Relaxed point defects in Ni3Si (Pm-3m)

Each is one defect in a periodic cell, named by the atoms that it adds and removes. Nearby atoms may have rearranged, and its site needn't be the most stable one. Unless it was free, the lattice is the bulk crystal's, which may come from another functional.

One Ni vacancy (Ni47Si16), relaxed in r2SCAN:
63
Lattice="-6.929 -6.929 0 0 6.929 6.929 -6.929 0 -6.929" pbc="T T T"
Ni -10.436 -5.197 -5.197
Ni -8.674 -3.47 -5.197
Ni -8.598 0.018 -5.197
Ni -5.26 0.018 -5.197
Ni -8.674 -5.197 -3.47
Si -10.409 -3.471 -3.471
Ni -12.123 -1.733 -3.467
Ni -8.664 -1.731 -3.467
Si -6.929 0 -3.464
Si -3.48 0.007 -3.471
Ni -8.598 1.732 -3.482
Ni -5.26 1.732 -3.482
Ni -12.123 -3.467 -1.733
Ni -8.664 -3.467 -1.731
Ni -10.393 -1.732 -1.732
Ni -6.929 -1.732 -1.732
Ni -3.464 -1.732 -1.732
Ni -12.123 0.003 -1.731
Ni -8.664 0.003 -1.733
Ni -5.194 0.003 -1.733
Ni -1.735 0.003 -1.731
Ni -6.929 1.732 -1.72
Ni -3.464 1.732 -1.732
Ni -8.598 -5.197 0.018
Ni -5.26 -5.197 0.018
Si -6.929 -3.464 0
Si -3.48 -3.471 0.007
Ni -12.123 -1.731 0.003
Ni -8.664 -1.733 0.003
Ni -5.194 -1.733 0.003
Ni -1.735 -1.731 0.003
Si -10.409 0.007 0.007
Si -6.929 0.002 0.002
Si -3.449 0.007 0.007
Si 0 0 0
Ni -8.674 1.732 0.005
Ni -5.184 1.732 0.005
Si -6.929 3.462 0.002
Si -3.449 3.458 0.007
Ni -8.598 -3.482 1.732
Ni -5.26 -3.482 1.732
Ni -6.929 -1.72 1.732
Ni -3.464 -1.732 1.732
Ni -8.674 0.005 1.732
Ni -5.184 0.005 1.732
Ni -6.929 1.732 1.732
Ni -3.422 1.732 1.732
Ni -5.184 3.459 1.732
Ni -6.929 5.184 1.732
Ni -3.464 5.197 1.732
Si -6.929 0.002 3.462
Si -3.449 0.007 3.458
Ni -5.184 1.732 3.459
Si -6.929 3.462 3.462
Si -3.449 3.458 3.458
Si 0 3.465 3.465
Ni -5.194 5.198 3.462
Ni -1.735 5.196 3.462
Ni -6.929 1.732 5.184
Ni -3.464 1.732 5.197
Ni -5.194 3.462 5.198
Ni -1.735 3.462 5.196
Ni 0 5.197 5.197

One Si vacancy (Ni48Si15, net moment 5.9 μB), relaxed in r2SCAN:
63
Lattice="-6.929 -6.929 0 0 6.929 6.929 -6.929 0 -6.929" pbc="T T T"
Ni -10.395 -5.197 -5.197
Ni -12.126 -3.466 -5.197
Ni -8.661 -3.463 -5.197
Ni -10.392 -1.732 -5.197
Ni -6.929 -1.727 -5.202
Ni -5.202 0 -5.202
Ni -12.126 -5.197 -3.466
Ni -8.661 -5.197 -3.463
Si -10.393 -3.464 -3.464
Si -6.929 -3.464 -3.464
Ni -12.126 -1.732 -3.463
Ni -8.661 -1.732 -3.466
Si -6.929 0 -3.507
Si -3.464 0 -3.464
Ni -10.392 -5.197 -1.732
Ni -6.929 -5.202 -1.727
Ni -12.126 -3.463 -1.732
Ni -8.661 -3.466 -1.732
Ni -10.395 -1.732 -1.732
Ni -6.929 -1.734 -1.734
Ni -8.663 0 -1.734
Ni -5.195 0 -1.734
Ni -1.727 0 -1.727
Ni -6.929 1.734 -1.734
Ni -5.202 -5.202 0
Si -6.929 -3.507 0
Si -3.464 -3.464 0
Ni -8.663 -1.734 0
Ni -5.195 -1.734 0
Ni -1.727 -1.727 0
Si -10.436 0 0
Si -6.929 0 0
Si -3.422 0 0
Ni -8.663 1.734 0
Ni -5.195 1.734 0
Ni -1.727 1.727 0
Si -6.929 3.507 0
Si -3.464 3.464 0
Ni -5.202 5.202 0
Ni -6.929 -1.734 1.734
Ni -8.663 0 1.734
Ni -5.195 0 1.734
Ni -1.727 0 1.727
Ni -6.929 1.734 1.734
Ni -3.463 1.732 1.732
Ni 0 1.727 1.727
Ni -5.197 3.466 1.732
Ni -1.732 3.463 1.732
Ni -3.466 5.197 1.732
Si -6.929 0 3.507
Si -3.464 0 3.464
Ni -5.197 1.732 3.466
Ni -1.732 1.732 3.463
Si -3.464 3.464 3.464
Si 0 3.464 3.464
Ni -5.197 5.197 3.463
Ni -1.732 5.197 3.466
Ni -5.202 0 5.202
Ni -3.466 1.732 5.197
Ni -5.197 3.463 5.197
Ni -1.732 3.466 5.197
Ni -3.463 5.197 5.197
Ni 0 5.202 5.202
